Relaxed structures from a DFT study of these cases:
- an O vacancy near the interface of amorphous HfO2 on amorphous In3GaZn2O8
- an O vacancy with added N near the interface of amorphous HfO2 on amorphous In3GaZn2O8

They can include metastable forms and reference structures, such as a clean host or a free molecule. Learned potentials proposed many of the starting structures, and made any amorphous part.

A periodic cell (Ga10Hf40In30NO159Zn20, charge +2, net moment 1 μB), relaxed in HSE06:
260
Lattice="11 0 0 0 11 0 0 0 26.6804" pbc="T T T"
O 4.354 5.778 0.34
In 1.72 9.252 0.287
O 5.069 0.004 0.526
Ga 0.831 4.079 0.75
O 3.477 8.284 0.731
O 10.512 5.397 0.918
In 9.64 1.825 0.954
Zn 5.08 1.871 1.086
O 0.406 7.79 1.126
O 7.026 5.305 1.435
Zn 6.912 7.4 1.436
O 7.446 9.664 1.481
O 8.865 7.356 1.593
In 9.634 9.394 1.805
O 0.599 2.595 1.907
O 0.718 10.205 1.932
In 1.893 0.942 1.967
O 1.944 5.055 1.975
In 4.85 9.51 1.97
In 3.669 6.516 2.118
Zn 7.23 0.399 2.309
In 8.897 5.268 2.341
O 3.565 2.152 2.407
Zn 5.937 4.117 2.439
Ga 0.74 6.458 2.399
O 9.254 0.407 2.477
O 6.429 2.263 2.521
O 9.17 3.207 2.76
O 5.384 7.621 2.773
O 3.125 10.406 2.949
Zn 3.025 3.807 3.265
O 2.128 7.338 3.28
O 4.608 5.024 3.453
O 5.783 10.688 3.555
O 10.514 5.937 3.658
In 1.571 9.23 3.741
Zn 4.255 0.87 3.801
Zn 7.781 2.418 3.945
O 10.289 9.089 3.906
In 0 3.386 3.972
O 7.914 5.62 4.233
O 0.669 1.305 4.287
In 9.971 0.116 4.509
In 5.783 6.556 4.652
In 9.252 7.375 4.663
O 1.862 3.928 4.781
O 8.031 0.65 4.919
O 7.29 8.066 4.888
In 6.641 9.906 5.309
O 3.492 1.338 5.457
O 9.82 3.68 5.638
O 7.091 3.067 5.656
O 3.868 6.862 5.734
Ga 8.106 4.634 5.83
O 1.89 9.168 5.804
In 1.547 1.246 6.212
In 2.62 5.225 6.202
O 6.326 5.459 6.325
O 4.754 9.685 6.349
O 10.72 0.024 6.515
O 9.909 7.905 6.551
Ga 3.408 8.411 6.589
Ga 4.262 0.403 6.842
Zn 5.513 3.561 6.814
In 7.638 1.395 6.903
Zn 0.324 9.152 6.952
O 7.464 10.337 7.18
O 5.583 1.542 7.37
O 3.83 4.178 7.467
O 8.801 5.298 7.452
O 1.034 5.502 7.462
In 10.571 3.975 7.645
O 2.744 0.349 7.853
O 0.857 2.281 7.914
Ga 9.148 7.039 7.932
O 9.095 2.262 8.034
Zn 6.472 5.998 8.128
O 2.987 8.07 8.409
In 10.342 0.537 8.53
O 7.547 7.551 8.736
O 6.369 4.013 8.773
O 0.552 9.709 8.871
Zn 1.417 6.633 8.986
In 7.048 9.66 9.059
O 10.401 6.971 9.289
Zn 5.433 1.303 9.364
Zn 2.141 2.022 9.351
In 2.68 9.919 9.433
In 4.361 4.435 9.482
O 4.984 10.376 9.575
O 7.302 1.128 9.692
In 8.053 3.258 9.663
O 5.33 6.375 9.732
O 9.09 9.974 9.691
O 10.018 4.203 9.792
O 4.026 2.452 9.897
O 2.707 5.583 10.216
Ga 10.538 8.732 10.229
O 10.421 1.179 10.473
In 3.735 7.338 10.626
O 2.34 0.494 10.713
O 1.337 7.844 10.735
Ga 9.759 5.849 10.794
In 6.967 7.055 10.999
O 7.944 5.231 11.14
O 6.661 9.104 11.145
In 8.548 0.465 11.205
O 1.653 2.979 11.166
O 9.131 7.6 11.299
O 3.543 9.143 11.524
Ga 5.151 10.133 11.537
In 10.614 2.999 11.577
Zn 0.753 0.312 11.73
O 8.503 2.607 11.709
In 3.589 1.931 11.912
O 10.824 9.615 12.017
In 2.058 4.785 12.087
O 5.473 0.903 12.222
O 4.052 4.035 12.192
O 10.8 5.152 12.217
O 5.206 6.808 12.436
Zn 7.779 4.02 12.675
In 1.326 8.261 12.766
O 10.874 1.435 13.079
In 9.12 8.698 13.053
O 8.222 10.684 13.083
Ga 4.939 5.187 13.261
O 2.678 0.979 13.543
O 2.19 6.42 13.474
O 5.202 9.895 13.642
O 6.448 4.316 13.874
O 10.663 7.476 13.858
O 7.598 7.687 13.945
Zn 5.74 8.053 13.897
O 1.298 3.851 13.954
Hf 6.326 0.481 14.218
Zn 3.391 10.321 14.334
Zn 9.697 0.583 14.426
Hf 0.129 5.574 14.381
O 9.606 3.682 14.477
Hf 1.246 1.937 14.594
O 2.185 8.79 14.648
O 4.291 5.371 15.013
O 5.175 1.995 15.081
N 10.194 2.757 15.283
O 0.385 0.085 15.426
O 8.044 0.635 15.362
Hf 3.048 7.016 15.391
Zn 8.111 6.823 15.516
O 4.821 8.027 15.644
Hf 5.719 3.951 15.807
O 9.725 5.818 15.842
O 1.411 5.935 15.99
O 2.357 2.355 16.235
O 5.821 10.814 16.151
O 3.06 10.746 16.267
O 6.977 5.423 16.44
O 7.333 2.862 16.487
Hf 9.036 3.992 16.608
Hf 1.305 9.808 16.674
Hf 4.274 1.252 16.853
O 7.576 7.987 17.042
Hf 5.737 8.991 17.181
Hf 7.736 0.974 17.316
O 4.523 3.449 17.33
O 2.448 7.903 17.291
O 10.731 8.289 17.368
O 0.062 4.161 17.571
O 9.417 10.742 17.676
Hf 1.959 3.365 17.891
Hf 0.765 6.568 17.85
O 9.219 2.181 18.177
O 5.874 1.311 18.307
O 8.616 4.812 18.347
Hf 7.006 6.116 18.393
O 5.269 7.438 18.425
Hf 8.982 8.858 18.353
O 4.451 9.941 18.514
O 7.165 10.069 18.497
O 1.24 10.719 18.45
O 3.305 1.913 18.671
O 2.178 5.198 18.773
O 0.85 2.187 19.106
Hf 10.451 0.614 19.227
O 5.922 4.84 19.302
Hf 3.614 8.194 19.447
Hf 5.18 3.031 19.46
Hf 10.067 3.729 19.474
O 8.306 7.259 19.521
O 10.687 5.908 19.555
O 1.484 7.71 19.701
O 10.01 9.518 19.973
Hf 5.863 10.741 20.034
Hf 2.465 0.714 20.106
O 6.785 2.47 20.486
O 4.474 1.068 20.723
O 9.802 1.976 20.683
Hf 1.525 5.78 20.724
O 3.601 6.612 20.714
O 2.664 9.737 20.73
O 8.734 4.518 20.793
O 5.027 9.068 20.897
O 0.598 0.217 20.992
O 0.49 4.003 21.056
O 4.269 3.72 21.167
Hf 9.279 6.379 21.177
Hf 0.668 9.106 21.212
O 7.296 10.651 21.37
O 2.265 1.94 21.732
O 0.106 7.01 21.889
Hf 7.458 3.491 21.994
Hf 0.276 2.147 22.111
O 8.019 7.644 22.114
Hf 4.396 5.517 22.278
O 6.413 5.227 22.39
O 2.251 5.651 22.596
Hf 3.882 9.152 22.625
Hf 4.129 2.166 22.673
Hf 8.185 9.558 22.68
O 1.946 8.586 22.822
O 10.208 9.428 22.787
O 4.193 0.049 23.121
O 8.869 5.423 23.107
O 6.18 2.362 23.248
O 8.893 2.637 23.26
O 4.797 7.399 23.281
O 0.579 0.693 23.724
O 4.037 4.059 23.656
O 0.423 3.261 23.823
Hf 7.265 6.613 23.826
Hf 1.348 6.902 23.878
O 8.617 10.94 24.248
O 7.276 8.672 24.281
O 3.2 1.831 24.566
Hf 9.72 4.226 24.551
Hf 7.527 1.717 24.679
Hf 10.503 10.261 24.706
O 6.133 0.211 24.94
O 10.927 5.929 24.923
O 3.745 9.213 24.852
O 5.747 5.817 24.999
O 2.808 6.334 25.079
Hf 4.127 0.128 25.275
Hf 1.171 1.91 25.271
O 0.593 8.527 25.25
O 8.031 3.529 25.465
O 8.398 6.275 25.514
Hf 3.855 4.348 25.626
Hf 4.495 7.41 25.616
Hf 7.29 9.914 26.098
O 10.857 0.572 26.203
O 10.588 3.128 26.205
O 9.297 9.164 26.221
O 2.159 3.525 26.275
Zn 6.765 4.707 26.307
O 5.276 3.188 26.396
Hf 10.019 7.123 26.378
O 2.387 0.302 26.521
O 7.951 0.981 26.629
O 6.049 8.311 26.575

A periodic cell (Ga10Hf40In30NO159Zn20, charge +1), relaxed in HSE06:
260
Lattice="11 0 0 0 11 0 0 0 26.6804" pbc="T T T"
O 4.374 5.775 0.345
In 1.736 9.24 0.291
O 5.073 0.008 0.537
O 3.497 8.281 0.736
Ga 0.838 4.069 0.757
O 10.519 5.388 0.923
In 9.646 1.818 0.957
Zn 5.085 1.868 1.115
O 0.425 7.775 1.124
O 7.044 5.297 1.429
Zn 6.916 7.387 1.438
O 7.455 9.673 1.484
O 8.871 7.353 1.574
In 9.635 9.397 1.805
O 0.607 2.585 1.912
O 0.72 10.198 1.926
In 1.904 0.935 1.966
O 1.953 5.055 1.973
In 4.861 9.515 1.982
In 3.676 6.519 2.118
Zn 7.233 0.398 2.341
O 3.571 2.144 2.436
In 8.909 5.27 2.351
Ga 0.75 6.453 2.41
O 9.256 0.411 2.489
O 6.455 2.274 2.52
Zn 5.95 4.127 2.454
O 9.183 3.21 2.768
O 5.394 7.622 2.774
O 3.124 10.4 2.955
Zn 3.035 3.809 3.278
O 2.135 7.346 3.282
O 4.614 5.032 3.457
O 5.781 10.694 3.573
O 10.509 5.963 3.662
In 1.558 9.234 3.743
Zn 4.233 0.851 3.848
O 10.279 9.101 3.901
Zn 7.788 2.436 3.965
In 0.006 3.368 3.995
O 7.907 5.641 4.231
O 0.673 1.294 4.303
In 9.959 0.124 4.529
In 5.77 6.585 4.671
In 9.24 7.391 4.669
O 1.859 3.962 4.773
O 8.022 0.674 4.943
O 7.282 8.097 4.895
In 6.64 9.936 5.351
O 3.478 1.332 5.499
O 9.803 3.674 5.639
O 7.076 3.096 5.663
O 3.847 6.895 5.731
Ga 8.097 4.659 5.835
O 1.868 9.214 5.803
In 1.531 1.208 6.249
In 2.605 5.246 6.219
O 6.324 5.495 6.34
O 4.745 9.709 6.36
O 10.677 0.052 6.538
O 9.906 7.944 6.54
Ga 3.387 8.447 6.591
Zn 5.511 3.596 6.841
Ga 4.257 0.418 6.905
In 7.632 1.444 6.939
Zn 0.305 9.193 6.971
O 7.449 10.384 7.223
O 5.575 1.577 7.393
O 8.816 5.339 7.426
O 3.831 4.221 7.48
O 1.011 5.519 7.462
In 10.547 3.984 7.664
O 2.721 0.324 7.885
O 0.841 2.288 7.923
Ga 9.155 7.072 7.925
O 9.07 2.311 8.081
Zn 6.466 6.036 8.153
O 2.945 8.101 8.391
In 10.293 0.586 8.576
O 7.561 7.575 8.727
O 6.367 4.065 8.791
O 0.49 9.757 8.876
Zn 1.417 6.694 8.967
In 7.046 9.649 9.094
O 10.413 7.032 9.276
Zn 5.44 1.338 9.4
Zn 2.114 2.018 9.367
In 4.36 4.45 9.509
In 2.599 9.9 9.491
O 5.008 10.413 9.564
O 9.042 10.064 9.742
O 7.293 1.279 9.786
In 8.016 3.348 9.792
O 9.998 4.253 9.788
O 5.34 6.399 9.764
O 3.994 2.46 9.883
O 2.7 5.638 10.174
Ga 10.498 8.804 10.264
O 10.414 1.232 10.523
O 2.294 0.505 10.735
In 3.752 7.352 10.679
O 1.349 7.959 10.73
Ga 9.773 5.92 10.764
In 6.96 7.049 11.096
O 6.593 9.062 11.139
O 1.636 2.994 11.161
O 7.988 5.284 11.203
In 8.539 0.598 11.285
O 9.155 7.673 11.297
O 3.543 9.179 11.521
Ga 5.14 10.162 11.519
In 10.609 3.055 11.596
Zn 0.74 0.393 11.844
O 8.52 2.742 11.841
In 3.561 1.928 11.917
In 2.075 4.817 12.026
O 10.806 9.687 12.04
O 4.045 4.04 12.106
O 10.912 5.256 12.108
O 5.433 0.903 12.22
O 5.124 6.786 12.449
In 1.318 8.339 12.783
Zn 8.085 4.291 12.978
O 8.053 10.661 13.032
In 9.085 8.771 13.073
O 10.815 1.515 13.171
Ga 4.921 5.132 13.246
O 2.188 6.45 13.42
O 2.614 0.988 13.541
O 5.165 9.902 13.668
O 6.397 4.263 13.842
O 7.53 7.62 13.793
O 1.294 3.897 13.921
O 10.635 7.581 13.87
Zn 5.671 8.067 13.86
Hf 6.351 0.434 14.2
Hf 0.156 5.663 14.244
Zn 3.349 10.372 14.33
N 9.401 4.505 14.472
Hf 1.22 2.05 14.643
Zn 9.826 0.655 14.722
O 2.274 8.742 14.652
O 4.21 5.275 14.98
O 5.195 1.936 15.088
O 0.481 10.803 15.338
O 8.07 0.502 15.373
Zn 7.793 6.766 15.44
Hf 3.073 6.959 15.377
O 9.424 5.634 15.496
O 4.862 7.956 15.655
O 10.553 2.266 15.769
Hf 5.754 3.909 15.782
O 1.321 6.019 15.954
O 2.483 2.357 16.218
O 5.873 10.78 16.187
O 3.118 10.704 16.295
O 7.445 2.84 16.393
Hf 9.315 3.683 16.451
O 6.68 5.535 16.466
Hf 1.38 9.732 16.668
Hf 4.319 1.217 16.849
O 7.633 7.984 16.993
Hf 5.772 8.936 17.189
Hf 7.741 0.904 17.304
O 2.54 7.821 17.328
O 4.608 3.404 17.363
O 10.769 8.192 17.387
O 0.155 4.221 17.562
O 9.441 10.703 17.671
Hf 2.013 3.32 17.886
Hf 0.865 6.534 17.893
O 8.702 4.77 18.105
O 9.223 2.132 18.204
O 5.915 1.28 18.321
Hf 9.026 8.804 18.331
Hf 7.08 6.006 18.389
O 5.343 7.414 18.478
O 4.491 9.902 18.539
O 7.199 10.026 18.514
O 1.26 10.698 18.453
O 3.331 1.877 18.681
O 2.249 5.136 18.81
O 0.856 2.185 19.085
Hf 10.475 0.594 19.208
Hf 10.067 3.731 19.418
O 6.008 4.775 19.365
Hf 5.209 2.988 19.467
O 8.359 7.216 19.499
Hf 3.684 8.153 19.462
O 10.723 5.883 19.565
O 1.537 7.669 19.726
O 10.046 9.476 19.968
Hf 5.899 10.719 20.036
Hf 2.485 0.678 20.104
O 6.804 2.398 20.508
O 4.494 1.037 20.731
O 9.819 1.976 20.672
O 8.679 4.531 20.67
Hf 1.558 5.738 20.746
O 3.64 6.575 20.741
O 2.693 9.713 20.743
O 5.064 9.048 20.926
O 0.613 0.201 20.99
O 0.471 3.993 21.064
O 4.294 3.694 21.18
Hf 9.314 6.351 21.157
Hf 0.696 9.082 21.204
O 7.328 10.623 21.383
O 2.281 1.926 21.724
O 0.14 6.984 21.899
Hf 7.5 3.465 21.969
Hf 0.286 2.136 22.093
O 8.054 7.608 22.108
Hf 4.428 5.485 22.292
O 6.439 5.193 22.404
O 2.275 5.615 22.616
Hf 3.905 9.138 22.632
Hf 4.146 2.144 22.671
Hf 8.215 9.522 22.677
O 1.97 8.568 22.833
O 10.237 9.403 22.789
O 4.21 0.035 23.132
O 8.897 5.36 23.055
O 6.205 2.349 23.24
O 8.918 2.609 23.248
O 4.816 7.379 23.298
O 0.595 0.677 23.723
O 4.061 4.034 23.674
O 0.434 3.245 23.823
Hf 7.294 6.578 23.815
Hf 1.371 6.885 23.875
O 8.634 10.91 24.245
O 7.303 8.637 24.28
O 3.208 1.812 24.569
Hf 9.734 4.218 24.55
Hf 7.55 1.695 24.659
Hf 10.525 10.246 24.702
O 6.15 0.194 24.944
O 10.954 5.91 24.924
O 3.765 9.203 24.862
O 5.779 5.806 25.008
O 2.83 6.322 25.088
Hf 4.141 0.118 25.284
Hf 1.179 1.9 25.265
O 0.609 8.51 25.255
O 8.038 3.509 25.447
O 8.448 6.227 25.476
Hf 3.859 4.343 25.637
Hf 4.523 7.398 25.613
Hf 7.313 9.904 26.096
O 10.867 0.563 26.199
O 10.595 3.12 26.208
O 9.315 9.15 26.223
O 2.167 3.512 26.282
Zn 6.771 4.67 26.311
O 5.273 3.184 26.42
Hf 10.042 7.111 26.378
O 2.398 0.289 26.528
O 7.974 0.97 26.615
O 6.071 8.306 26.576

A periodic cell (Ga10Hf40In30NO159Zn20, charge +1), relaxed in HSE06:
260
Lattice="11 0 0 0 11 0 0 0 26.6804" pbc="T T T"
O 4.337 5.787 0.331
In 1.714 9.256 0.277
O 5.062 0.019 0.528
O 3.473 8.293 0.725
Ga 0.828 4.084 0.753
O 10.508 5.403 0.918
In 9.638 1.829 0.959
Zn 5.08 1.883 1.099
O 0.399 7.797 1.125
O 7.029 5.309 1.434
Zn 6.905 7.401 1.428
O 7.433 9.674 1.478
O 8.857 7.361 1.584
In 9.621 9.398 1.803
O 0.601 2.597 1.91
O 0.708 10.217 1.918
In 1.9 0.948 1.954
O 1.94 5.065 1.973
In 4.854 9.518 1.967
In 3.666 6.526 2.116
Zn 7.223 0.407 2.32
In 8.898 5.272 2.35
O 3.568 2.156 2.424
Zn 5.944 4.124 2.446
Ga 0.734 6.465 2.4
O 9.243 0.411 2.483
O 6.441 2.274 2.526
O 9.173 3.21 2.77
O 5.382 7.626 2.767
O 3.121 10.412 2.935
Zn 3.028 3.819 3.266
O 2.122 7.356 3.269
O 4.612 5.033 3.446
O 5.777 10.696 3.562
O 10.504 5.959 3.659
In 1.55 9.247 3.716
Zn 4.235 0.859 3.828
O 10.27 9.095 3.898
Zn 7.78 2.427 3.97
In 0.008 3.367 3.991
O 7.907 5.617 4.242
O 0.669 1.288 4.298
In 9.955 0.118 4.517
In 5.776 6.563 4.662
In 9.242 7.38 4.674
O 1.864 3.955 4.771
O 8.021 0.66 4.945
O 7.283 8.079 4.879
In 6.639 9.919 5.325
O 3.481 1.314 5.49
O 9.817 3.662 5.643
O 7.088 3.072 5.685
O 3.846 6.867 5.698
Ga 8.108 4.636 5.847
O 1.872 9.227 5.771
In 1.54 1.161 6.235
In 2.62 5.221 6.225
O 6.33 5.479 6.344
O 4.748 9.682 6.334
O 10.689 0.006 6.519
Ga 3.38 8.423 6.548
O 9.916 7.892 6.558
Ga 4.261 0.386 6.882
Zn 5.523 3.566 6.855
In 7.637 1.399 6.951
Zn 0.328 9.142 6.962
O 7.455 10.332 7.204
O 5.577 1.54 7.389
O 3.85 4.208 7.497
O 8.822 5.286 7.454
O 1.037 5.475 7.488
In 10.573 3.944 7.666
O 2.747 0.29 7.897
O 0.864 2.241 7.915
Ga 9.184 7.011 7.951
O 9.09 2.271 8.076
Zn 6.451 6.007 8.154
O 2.919 8.059 8.322
In 10.329 0.536 8.539
O 6.378 4.035 8.81
O 7.579 7.519 8.758
O 0.526 9.712 8.865
Zn 1.478 6.666 8.98
In 7.062 9.616 9.084
Zn 2.16 1.94 9.345
O 10.441 6.966 9.304
Zn 5.444 1.267 9.39
In 4.362 4.423 9.529
In 2.661 9.81 9.489
O 5.032 10.335 9.586
O 7.309 1.157 9.713
O 9.081 9.979 9.715
In 8.033 3.29 9.771
O 10.026 4.198 9.799
O 5.341 6.374 9.788
O 4.03 2.421 9.884
O 2.719 5.611 10.24
Ga 10.536 8.736 10.238
O 10.456 1.157 10.48
O 2.363 0.434 10.735
O 1.381 7.95 10.723
Ga 9.802 5.84 10.818
In 3.802 7.251 10.877
In 7.025 6.99 11.024
In 8.56 0.491 11.221
O 1.688 2.946 11.159
O 6.694 9.045 11.183
O 8.028 5.195 11.282
O 9.169 7.601 11.309
Ga 5.197 10.101 11.548
In 10.646 2.99 11.559
O 3.598 9.128 11.556
Zn 0.766 0.29 11.744
O 8.54 2.592 11.747
In 3.596 1.907 11.908
O 4.085 4.034 12.129
In 2.082 4.761 12.098
O 10.81 9.611 12.054
O 5.465 0.87 12.228
O 10.922 5.178 12.174
O 5.305 6.765 12.491
In 1.282 8.224 12.789
Zn 8.157 3.999 13.025
O 10.904 1.432 13.078
In 9.111 8.714 13.06
O 8.203 10.698 13.089
Ga 5.022 5.104 13.249
O 2.36 6.476 13.385
O 2.692 1.001 13.582
O 5.231 9.862 13.673
O 6.451 4.143 13.836
O 1.34 3.846 13.942
O 10.635 7.408 13.874
Zn 5.814 8.022 13.96
O 7.675 7.686 14.053
Hf 6.331 0.467 14.223
Zn 3.401 10.3 14.334
Zn 9.673 0.688 14.438
Hf 0.107 5.497 14.41
N 9.553 3.995 14.478
Hf 1.245 1.939 14.6
O 2.155 8.796 14.65
O 4.366 5.364 14.998
O 5.188 1.977 15.096
O 10.107 2.786 15.151
O 8.033 0.599 15.385
Hf 3.075 6.995 15.359
O 0.371 0.144 15.463
Zn 8.319 6.86 15.602
O 4.824 8.023 15.659
Hf 5.787 3.941 15.787
O 1.513 5.815 15.933
O 2.365 2.352 16.237
O 9.965 5.975 16.188
O 5.821 10.807 16.172
O 3.065 10.742 16.265
O 7.1 5.411 16.381
O 7.371 2.85 16.515
Hf 9.1 3.977 16.592
Hf 1.307 9.798 16.669
Hf 4.285 1.251 16.846
O 7.582 7.983 17.07
O 2.375 7.882 17.234
Hf 5.74 8.984 17.193
Hf 7.736 0.969 17.324
O 4.552 3.439 17.31
O 10.72 8.34 17.374
O 0.079 4.105 17.557
Hf 0.615 6.482 17.672
O 9.41 10.745 17.697
Hf 1.994 3.371 17.888
O 9.275 2.177 18.139
O 5.882 1.303 18.322
O 8.613 4.784 18.353
Hf 7.038 6.105 18.354
O 5.255 7.432 18.416
Hf 8.986 8.87 18.378
O 4.441 9.937 18.52
O 7.161 10.06 18.517
O 1.257 10.715 18.459
O 3.329 1.928 18.677
O 2.132 5.228 18.722
O 0.886 2.188 19.122
Hf 10.474 0.621 19.216
O 5.924 4.848 19.256
Hf 5.201 3.036 19.441
Hf 3.592 8.196 19.434
Hf 10.07 3.727 19.469
O 10.675 5.914 19.513
O 8.301 7.25 19.523
O 1.485 7.766 19.752
O 9.999 9.538 19.999
Hf 5.854 10.729 20.037
Hf 2.473 0.73 20.102
O 6.805 2.499 20.485
O 4.486 1.075 20.73
O 9.807 1.98 20.671
Hf 1.515 5.822 20.655
O 3.605 6.595 20.67
O 8.746 4.516 20.799
O 2.683 9.764 20.752
O 5.026 9.055 20.898
O 0.608 0.234 20.994
O 0.486 4.021 21.046
O 4.289 3.724 21.155
Hf 9.277 6.382 21.163
Hf 0.681 9.118 21.207
O 7.282 10.659 21.383
O 2.274 1.958 21.734
O 0.088 7.017 21.881
Hf 7.457 3.514 22.001
Hf 0.285 2.169 22.093
O 8.023 7.647 22.114
Hf 4.378 5.524 22.251
O 6.401 5.245 22.382
O 2.243 5.669 22.549
Hf 3.879 9.167 22.62
Hf 4.136 2.176 22.665
Hf 8.189 9.561 22.676
O 1.945 8.591 22.828
O 10.207 9.432 22.797
O 4.195 0.062 23.125
O 8.848 5.416 23.108
O 6.181 2.377 23.254
O 8.892 2.642 23.262
O 4.784 7.404 23.275
O 4.026 4.072 23.642
O 0.581 0.703 23.722
O 0.42 3.271 23.82
Hf 7.255 6.62 23.819
Hf 1.34 6.895 23.845
O 8.614 10.944 24.249
O 7.271 8.68 24.276
Hf 9.715 4.232 24.549
O 3.203 1.847 24.568
Hf 7.53 1.723 24.676
Hf 10.504 10.268 24.7
O 6.133 0.221 24.942
O 10.921 5.934 24.915
O 3.743 9.227 24.853
O 5.743 5.823 24.999
O 2.803 6.335 25.055
O 0.587 8.53 25.247
Hf 4.126 0.141 25.274
Hf 1.166 1.92 25.265
O 8.028 3.534 25.468
O 8.393 6.287 25.509
Hf 3.85 4.354 25.614
Hf 4.484 7.416 25.606
Hf 7.288 9.92 26.093
O 10.854 0.583 26.2
O 10.585 3.135 26.207
O 9.293 9.172 26.221
O 2.155 3.534 26.275
Zn 6.759 4.713 26.306
O 5.267 3.199 26.403
Hf 10.017 7.129 26.372
O 2.383 0.311 26.516
O 7.952 0.987 26.628
O 6.043 8.317 26.566
